Relaxed crystal structures

LaB2C2 (P4/mbm), relaxed in r2SCAN+rVV10:
{"group": "P4/mbm", "cell": {"a": 5.385, "c": 3.983}, "sites": [["La", "2a", 0, 0, 0], ["B", "4h", 0.3623, 0.8623, 0.5], ["C", "4h", 0.1611, 0.6611, 0.5]]}

LaCI (C2/m), relaxed in r2SCAN+rVV10:
{"group": "C2/m", "cell": {"a": 7.602, "b": 4.146, "c": 10.825, "beta": 93.52}, "sites": [["La", "4i", 0.6444, 0, 0.1393], ["C", "4i", 0.9263, 0, 0.0288], ["I", "4i", 0.3262, 0, 0.3408]]}

LaCoC (P42/mmc), relaxed in r2SCAN+rVV10:
{"group": "P4_2/mmc", "cell": {"a": 3.688, "c": 7.676}, "sites": [["La", "2e", 0, 0, 0.25], ["Co", "2b", 0.5, 0.5, 0], ["C", "2c", 0, 0.5, 0]]}

LaIrC (P4/mmm), relaxed in r2SCAN+rVV10:
{"group": "P4/mmm", "cell": {"a": 3.858, "c": 3.84}, "sites": [["La", "1a", 0, 0, 0], ["Ir", "1d", 0.5, 0.5, 0.5], ["C", "1c", 0.5, 0.5, 0]]}

LaOsC (P4/mmm), no spin, relaxed in r2SCAN+rVV10:
{"group": "P4/mmm", "cell": {"a": 3.821, "c": 3.888}, "sites": [["La", "1a", 0, 0, 0], ["Os", "1d", 0.5, 0.5, 0.5], ["C", "1c", 0.5, 0.5, 0]]}

La3Ir2C2Br2 (Immm), relaxed in r2SCAN+rVV10:
{"group": "Immm", "cell": {"a": 3.863, "b": 3.81, "c": 27.404}, "sites": [["La", "2a", 0, 0, 0], ["La", "4i", 0, 0, 0.1374], ["Ir", "4i", 0, 0, 0.4289], ["C", "4j", 0.5, 0, 0.4281], ["Br", "4i", 0, 0, 0.2976]]}

La3Ir2C2I2 (Immm), relaxed in r2SCAN+rVV10:
{"group": "Immm", "cell": {"a": 3.879, "b": 3.885, "c": 29.431}, "sites": [["La", "2a", 0, 0, 0], ["La", "4i", 0, 0, 0.1264], ["Ir", "4i", 0, 0, 0.4342], ["C", "4j", 0.5, 0, 0.4339], ["I", "4i", 0, 0, 0.304]]}

LaPtC (P4/mmm), relaxed in r2SCAN:
{"group": "P4/mmm", "cell": {"a": 3.897, "c": 3.87}, "sites": [["La", "1a", 0, 0, 0], ["Pt", "1d", 0.5, 0.5, 0.5], ["C", "1c", 0.5, 0.5, 0]]}

La2ThIr3C3 (Pmmm), relaxed in r2SCAN:
{"group": "Pmmm", "cell": {"a": 3.856, "b": 3.829, "c": 11.574}, "sites": [["Th", "1a", 0, 0, 0], ["La", "2q", 0, 0, 0.334], ["Ir", "2t", 0.5, 0.5, 0.1551], ["Ir", "1h", 0.5, 0.5, 0.5], ["C", "2r", 0, 0.5, 0.1598], ["C", "1g", 0, 0.5, 0.5]]}

La3Ir2HgC2 (Pmmm), relaxed in r2SCAN+rVV10:
{"group": "Pmmm", "cell": {"a": 3.862, "b": 3.903, "c": 11.386}, "sites": [["La", "1a", 0, 0, 0], ["La", "2q", 0, 0, 0.3232], ["Ir", "2t", 0.5, 0.5, 0.1742], ["C", "2r", 0, 0.5, 0.1702], ["Hg", "1h", 0.5, 0.5, 0.5]]}

La3Ir2C2Sb (Pmmm), relaxed in r2SCAN+rVV10:
{"group": "Pmmm", "cell": {"a": 3.861, "b": 3.827, "c": 11.875}, "sites": [["La", "1a", 0, 0, 0], ["La", "2q", 0, 0, 0.3189], ["Ir", "2t", 0.5, 0.5, 0.1651], ["C", "2r", 0, 0.5, 0.1649], ["Sb", "1h", 0.5, 0.5, 0.5]]}
